Relaxed surfaces of HfNi3H (Pm-3m)

Miller indices refer to the conventional cell with roughly a = 3.8 Å. A slab's termination, or an adsorbate's site, needn't be the most stable one. Unless it was free, the lattice is the bulk crystal's, which may come from another functional.

A (111) slab (10 H, 10 Hf and 30 Ni atoms), relaxed in r2SCAN:
50
Lattice="5.32 0 0 0 9.2145 0 0 0 25.8594" pbc="T T F"
H 2.66 1.5 7.732
H 0 6.175 7.73
H 0 0.001 7.997
Hf 0 3.116 8.595
Hf 2.66 7.633 8.601
Ni 1.381 0.784 8.698
Ni 3.939 0.784 8.698
Ni 2.66 2.975 8.705
Ni 1.257 5.429 8.707
Ni 4.063 5.429 8.707
Ni 0 7.634 8.699
Hf 0 0.003 10.718
Hf 2.66 4.603 10.658
Ni 1.313 2.305 10.811
Ni 4.007 2.305 10.811
Ni 0 4.587 10.82
Ni 1.345 6.927 10.818
Ni 3.975 6.927 10.818
Ni 2.66 9.197 10.81
H 0 3.07 11.803
H 2.66 7.678 11.846
Ni 0 1.536 12.93
Hf 2.66 1.536 12.93
Ni 1.332 3.84 12.927
Ni 3.988 3.84 12.927
Hf 0 6.143 12.93
Ni 2.66 6.143 12.93
Ni 1.332 8.446 12.933
Ni 3.988 8.446 12.933
H 2.66 4.608 14.014
H 0 0.002 14.056
Ni 1.313 0.766 15.049
Ni 4.007 0.766 15.049
Ni 2.66 3.089 15.049
Ni 1.345 5.359 15.041
Ni 3.975 5.359 15.041
Ni 0 7.699 15.039
Hf 0 3.069 15.141
Hf 2.66 7.683 15.201
Ni 2.66 0.096 17.155
Ni 1.381 2.287 17.161
Ni 3.939 2.287 17.161
Ni 0 4.652 17.16
Ni 1.257 6.857 17.152
Ni 4.063 6.857 17.152
Hf 2.66 4.653 17.259
Hf 0 9.17 17.265
H 0 3.07 17.863
H 2.66 1.572 18.128
H 0 6.111 18.13

A (111) slab (5 H, 5 Hf and 15 Ni atoms), relaxed in r2SCAN with the first 10 atoms held:
25
Lattice="5.32 0 0 2.66 4.6073 0 0 0 24.7735" pbc="T T F"
H 5.32 3.072 10.758
Hf 0 0 11.844
Ni 2.66 0 11.844
Ni 1.33 2.304 11.844
Ni 3.99 2.304 11.844
H 2.66 1.536 12.93
Ni 1.33 0.768 14.016
Ni 3.99 0.768 14.016
Ni 2.66 3.072 14.016
Hf 5.32 3.072 14.016
H 0 0 6.648
Hf 5.32 3.072 7.494
Ni 1.261 0.728 7.625
Ni 4.059 0.728 7.625
Ni 2.66 3.151 7.625
Hf 2.66 1.536 9.565
Ni 5.32 1.554 9.74
Ni 4.006 3.83 9.74
Ni 6.634 3.83 9.74
Ni 5.32 1.487 16.094
Ni 3.948 3.864 16.094
Ni 6.692 3.864 16.094
Hf 2.66 1.536 16.182
H 5.32 3.072 16.813
H 0 0 17.047
